Relaxed surfaces of Sc4Sn2C (I4/mmm)

Miller indices refer to the conventional cell with roughly a = 4.5 Å, c = 14.9 Å. A slab's termination, or an adsorbate's site, needn't be the most stable one. Unless it was free, the lattice is the bulk crystal's, which may come from another functional.

A (111) slab (14 C, 56 Sc and 28 Sn atoms), relaxed in r2SCAN:
98
Lattice="6.2949 0 0 0 30.5531 0 0 0 25.6798" pbc="T T F"
C 6.285 0.451 7.749
Sc 4.941 7.632 7.672
Sc 1.8 22.885 7.677
Sn 6.268 17.311 7.936
Sn 3.114 2.104 8.026
Sc 6.273 2.425 8.103
Sc 3.117 17.71 8.261
Sn 6.252 5.277 8.601
Sn 3.114 20.505 8.59
Sc 3.153 5.013 8.665
Sc 0.003 20.292 8.655
Sc 4.726 30.248 8.829
C 3.269 7.376 8.894
C 0.127 22.594 8.882
Sc 1.527 30.256 8.877
Sc 1.546 14.998 8.958
Sc 4.709 14.999 8.986
Sn 6.242 9.469 9.484
Sn 3.098 24.702 9.496
Sc 3.14 9.541 9.56
Sc 6.288 24.821 9.575
Sn 3.135 12.576 9.982
Sn 6.285 27.772 10.068
Sc 6.273 12.266 10.265
Sc 3.13 27.541 10.28
Sc 1.511 7.041 10.383
C 6.289 14.586 10.436
Sc 4.66 22.304 10.376
C 3.143 29.775 10.451
Sc 4.689 6.987 10.601
Sc 1.542 22.258 10.595
Sn 6.287 1.426 11.04
Sc 3.144 1.583 10.991
Sn 3.137 16.687 11
Sc 6.289 16.894 11.028
Sc 6.29 4.401 11.578
Sc 3.146 19.685 11.592
Sn 3.131 4.601 11.669
Sn 6.281 19.862 11.666
Sc 1.595 14.305 12.037
Sc 4.754 29.576 11.999
C 0.015 6.704 12.068
Sc 4.729 14.301 12.085
C 3.165 21.951 12.068
Sc 1.575 29.571 12.052
Sn 3.12 8.763 12.462
Sn 6.272 24.01 12.482
Sc 6.29 8.926 12.567
Sc 3.145 24.206 12.574
Sc 3.145 11.716 13.105
Sc 6.29 26.996 13.113
Sn 6.272 11.911 13.198
Sn 3.12 27.159 13.218
Sc 1.575 6.351 13.628
C 3.165 13.971 13.612
Sc 1.595 21.617 13.643
Sc 4.729 21.62 13.595
C 0.015 29.218 13.611
Sc 4.754 6.345 13.681
Sn 3.131 0.768 14.011
Sn 6.281 16.059 14.014
Sc 6.29 0.968 14.102
Sc 3.146 16.236 14.088
Sn 6.287 3.942 14.64
Sc 3.144 3.785 14.688
Sc 6.289 19.028 14.652
Sn 3.137 19.234 14.68
Sc 1.542 13.664 15.085
Sc 4.689 28.934 15.079
C 3.143 6.146 15.228
C 6.289 21.335 15.244
Sc 4.66 13.618 15.303
Sc 1.511 28.881 15.297
Sc 3.13 8.38 15.4
Sc 6.273 23.656 15.415
Sn 6.285 8.149 15.612
Sn 3.135 23.346 15.697
Sc 6.288 11.1 16.104
Sc 3.14 26.381 16.12
Sn 3.098 11.22 16.184
Sn 6.242 26.453 16.195
Sc 1.546 20.924 16.722
Sc 4.709 20.923 16.694
Sc 1.527 5.666 16.803
C 0.127 13.327 16.798
C 3.269 28.546 16.786
Sc 4.726 5.673 16.851
Sc 3.153 0.356 17.015
Sc 0.003 15.629 17.025
Sn 6.252 0.091 17.079
Sn 3.114 15.416 17.09
Sc 3.117 18.211 17.419
Sc 6.273 2.943 17.577
Sn 3.114 3.264 17.654
Sn 6.268 18.611 17.744
C 6.285 4.917 17.931
Sc 1.8 13.036 18.003
Sc 4.941 28.289 18.008
